Relaxed structures: AgCdGaSe3

In AgCdGaSe3, a fraction x of the Ag atoms was replaced by Cu. Every composition used one cell of 12 atoms with 2 of these sites, and the atoms and the lattice relaxed.

AgCdGaSe3 (Cm), relaxed in r2SCAN+rVV10 (our DFT code):
{"group": "Cm", "cell": {"a": 13.844, "b": 4.082, "c": 6.096, "beta": 115.93}, "sites": [["Ag", "2a", 0.0056, 0, 0.016], ["Cd", "2a", 0.3298, 0, 0.3365], ["Ga", "2a", 0.162, 0.5, 0.6872], ["Se", "2a", 0.0049, 0.5, 0.7461], ["Se", "2a", 0.1653, 0, 0.4556], ["Se", "2a", 0.3238, 0.5, 0.0597]]}

AgCdGaSe3 (started in Cm), relaxed in HSE06 (our DFT code):
12
Lattice="-4.3645 2.0637 -5.4561 -6.9929 -2.0634 0.0824 -2.6282 4.1258 5.5377" pbc="T T T"
Ga -7.59 0 -3.417
Se -9.974 0 -3.104
Cd -3.765 0 -1.735
Cd -10.757 2.063 -1.653
Se -6.369 0 -1.393
Se -6.369 4.127 -1.393
Ag -0.075 0.001 0.021
Ag -7.068 2.064 0.103
Se -2.652 -0.001 0.723
Se -9.645 2.062 0.805
Ga -3.225 2.062 2.039
Se -5.609 2.062 2.352

CuAgCd2Ga2Se6 (P1), relaxed in PBEsol (our DFT code):
12
Lattice="-4.2901 2.0447 -5.2851 -6.797 -2.0513 0.0157 -2.5034 4.0977 5.3037" pbc="T T T"
Ga -7.428 -0.015 -3.377
Se -9.852 -0.004 -3.23
Cd -3.697 0.023 -1.674
Cd -10.505 2.018 -1.692
Se -6.291 -0.136 -1.278
Se -6.264 4.225 -1.239
Cu -0.07 0.006 0.003
Ag -6.777 2.037 -0.034
Se -2.386 0.009 0.663
Se -9.296 2.036 0.657
Ga -3.08 2.06 1.951
Se -5.457 2.048 2.203

CuAgCd2Ga2Se6 (P1), relaxed in r2SCAN+rVV10 (our DFT code):
12
Lattice="-4.2931 2.0397 -5.3071 -6.8141 -2.0487 0.0249 -2.5161 4.0903 5.3358" pbc="T T T"
Ga -7.441 -0.017 -3.389
Se -9.853 -0.007 -3.243
Cd -3.709 0.031 -1.677
Cd -10.526 2.003 -1.687
Se -6.31 -0.139 -1.305
Se -6.271 4.218 -1.257
Cu -0.084 0.007 0.003
Ag -6.792 2.03 -0.006
Se -2.409 0.011 0.68
Se -9.338 2.029 0.683
Ga -3.086 2.056 1.972
Se -5.448 2.044 2.241

CuAgCd2Ga2Se6 (P1), relaxed in HSE06 (our DFT code):
12
Lattice="-4.3315 2.0555 -5.359 -6.8823 -2.0588 0.0333 -2.5489 4.1144 5.3935" pbc="T T T"
Ga -7.512 -0.012 -3.405
Se -9.928 -0.002 -3.235
Cd -3.737 0.022 -1.699
Cd -10.633 2.027 -1.697
Se -6.352 -0.116 -1.329
Se -6.326 4.233 -1.293
Cu -0.069 0.012 -0.005
Ag -6.886 2.053 0.011
Se -2.457 0.006 0.693
Se -9.459 2.044 0.706
Ga -3.128 2.063 1.994
Se -5.5 2.053 2.273

CuAgCd2Ga2Se6 (P1), relaxed in LDA (CP2K):
12
Lattice="-4.2627 2.0307 -5.251 -6.751 -2.0371 0.0136 -2.4849 4.0695 5.2676" pbc="T T T"
Ga -7.38 -0.013 -3.361
Se -9.79 -0.003 -3.213
Cd -3.674 0.024 -1.661
Cd -10.434 2.005 -1.677
Se -6.252 -0.133 -1.269
Se -6.223 4.193 -1.231
Cu -0.066 0.005 0.003
Ag -6.729 2.023 -0.032
Se -9.226 2.023 0.649
Se -2.368 0.008 0.655
Ga -3.06 2.043 1.933
Se -5.424 2.034 2.185

CuCdGaSe3 (Cm), relaxed in r2SCAN (our DFT code):
{"group": "Cm", "cell": {"a": 13.503, "b": 4.056, "c": 5.82, "beta": 115.39}, "sites": [["Cd", "2a", 0.1668, 0.5, 0.6797], ["Cu", "2a", 0.4975, 0.5, 0.9939], ["Ga", "2a", 0.3391, 0, 0.364], ["Se", "2a", 0.1654, 0, 0.387], ["Se", "2a", 0.3477, 0.5, 0.1223], ["Se", "2a", 0.492, 0, 0.7713]]}

CuCdGaSe3 (Cm), relaxed in PBEsol (our DFT code):
{"group": "Cm", "cell": {"a": 13.413, "b": 4.037, "c": 5.772, "beta": 115.35}, "sites": [["Cd", "2a", 0.1669, 0.5, 0.6801], ["Cu", "2a", 0.4977, 0.5, 0.9937], ["Ga", "2a", 0.3389, 0, 0.3633], ["Se", "2a", 0.1636, 0, 0.3862], ["Se", "2a", 0.3483, 0.5, 0.1195], ["Se", "2a", 0.4929, 0, 0.7753]]}

CuCdGaSe3 (Cm), relaxed in r2SCAN+rVV10 (our DFT code):
{"group": "Cm", "cell": {"a": 13.436, "b": 4.035, "c": 5.793, "beta": 115.39}, "sites": [["Cd", "2a", 0.1669, 0.5, 0.6803], ["Cu", "2a", 0.4975, 0.5, 0.994], ["Ga", "2a", 0.3391, 0, 0.3637], ["Se", "2a", 0.165, 0, 0.3864], ["Se", "2a", 0.3479, 0.5, 0.122], ["Se", "2a", 0.4921, 0, 0.7717]]}

CuCdGaSe3 (started in Cm), relaxed in HSE06 (our DFT code):
12
Lattice="-4.2829 2.0339 -5.2778 -6.7846 -2.0337 0.0176 -2.5009 4.0646 5.2934" pbc="T T T"
Ga -7.38 0 -3.34
Se -9.781 0 -3.198
Cd -3.716 0.001 -1.687
Cd -10.5 2.033 -1.671
Se -6.305 -0.001 -1.218
Se -6.304 4.065 -1.219
Cu -6.804 2.033 -0.017
Se -2.399 -0.001 0.657
Se -9.183 2.031 0.674
Ga -3.097 2.032 1.936
Se -5.498 2.032 2.079
Cu -2.521 4.065 5.26

CuCdGaSe3 (started in Cm), relaxed in LDA (CP2K):
12
Lattice="-4.216 2.0045 -5.1804 -6.6661 -2.0049 0.0069 -2.4502 4.0104 5.1881" pbc="T T T"
Ga -7.255 0.001 -3.296
Se -9.65 0 -3.172
Cd -3.656 -0.001 -1.651
Cd -10.322 2.004 -1.644
Se -6.209 -0.001 -1.16
Se -6.209 4.009 -1.16
Cu -6.68 2.004 -0.023
Se -2.313 0.001 0.621
Se -8.98 2.006 0.628
Ga -3.039 2.007 1.885
Se -5.434 2.005 2.009
Cu -2.464 4.009 5.157
